Relaxed crystal structures

U3Bi2N2 (I4/mmm), relaxed in r2SCAN:
{"group": "I4/mmm", "cell": {"a": 3.884, "c": 20.828}, "sites": [["U", "2a", 0, 0, 0], ["U", "4e", 0, 0, 0.1947], ["Bi", "4e", 0, 0, 0.4065], ["N", "4d", 0, 0.5, 0.25]]}
